Relaxed structures: Ccce AuSn4(010) on F-43m ThNiSn(100)

1 cell of AuSn4(010) on 2 of ThNiSn(100), with [100] along [001]; the film is strained by +0.4% and +0.1% in the plane and −0.2% along its normal. The learned potential PET-MAD placed the film on the substrate, for up to three pairs of terminations. DFT then relaxed up to 6 Å on each side of the interface, with the rest of the substrate held and the rest of the film rigid, and the same atoms of each slab alone.

The interface (4 Au, 14 Ni, 30 Sn and 14 Th atoms), relaxed in r2SCAN+rVV10:
62
Lattice="4.6261 4.6261 0 -4.6261 4.6261 0 0 0 46.08" pbc="T T F"
Ni -2.309 4.624 6.579
Sn 2.315 2.324 7.642
Sn 2.314 6.935 7.647
Th 0.04 4.629 7.725
Th 4.588 4.63 7.723
Ni 0.001 2.319 9.316
Ni 0.001 6.944 9.318
Th -2.313 6.938 10.941
Th 2.312 6.938 10.942
Sn 0.005 4.624 10.963
Sn 4.622 4.625 10.963
Ni -2.313 4.626 12.575
Ni 2.313 4.626 12.575
Th 0 0 14.21
Sn -2.313 2.313 14.21
Sn 2.313 2.313 14.21
Th 0 4.626 14.21
Ni 0 2.313 15.846
Ni 0 6.939 15.846
Sn 0 0 17.481
Th -2.313 2.313 17.481
Th 2.313 2.313 17.481
Sn 0 4.626 17.481
Ni -2.313 4.626 19.117
Ni 2.313 4.626 19.117
Th 0 0 20.752
Sn -2.313 2.313 20.752
Sn 2.313 2.313 20.752
Th 0 4.626 20.752
Ni 0 2.313 22.388
Ni 0 6.939 22.388
Th 2.317 2.322 24.008
Sn -4.619 4.628 24.02
Sn -0.008 4.621 24.02
Th 2.308 6.927 24.008
Ni -2.314 4.624 25.635
Ni 2.312 4.624 25.694
Sn -2.246 2.279 27.256
Sn 2.246 2.342 27.255
Th -4.568 4.613 27.28
Th -0.059 4.634 27.28
Ni 0.003 2.309 28.909
Au 0.006 6.937 29.237
Sn -2.118 3.138 30.301
Sn -2.497 6.11 30.297
Sn 0.842 4.457 30.453
Sn 3.795 4.788 30.455
Sn -0.033 0.8 33.205
Sn 0.041 3.824 33.204
Sn -1.556 6.906 33.164
Sn 1.561 6.966 33.165
Au -2.308 4.623 34.726
Au 2.318 4.623 34.732
Sn 0.007 5.415 36.243
Sn 0.008 8.461 36.238
Sn -1.511 2.314 36.273
Sn 1.535 2.311 36.282
Sn -0.016 4.918 39.133
Sn -2.022 6.949 39.089
Sn 2.025 6.917 39.069
Sn 0.016 8.945 39.128
Au 0 2.305 39.509

The strained slab of Ccce AuSn4(010) alone (4 Au and 16 Sn atoms), relaxed in r2SCAN+rVV10:
20
Lattice="4.6261 4.6261 0 -4.6261 4.6261 0 0 0 23.04" pbc="T T F"
Au 0.004 6.932 6.73
Sn -0.004 0.283 7.14
Sn 0.012 4.33 7.143
Sn -2.025 2.314 7.236
Sn 2.033 2.299 7.236
Sn 0.006 0.792 10.018
Sn 0.007 3.829 10.021
Sn -1.524 6.936 10.026
Sn 1.535 6.934 10.027
Au -2.308 4.622 11.523
Au 2.319 4.622 11.529
Sn 0.007 5.414 13.04
Sn 0.009 8.46 13.035
Sn -1.51 2.313 13.07
Sn 1.536 2.31 13.079
Sn -0.015 4.917 15.93
Sn -2.021 6.948 15.886
Sn 2.026 6.917 15.866
Sn 0.017 8.944 15.925
Au 0.001 2.305 16.306
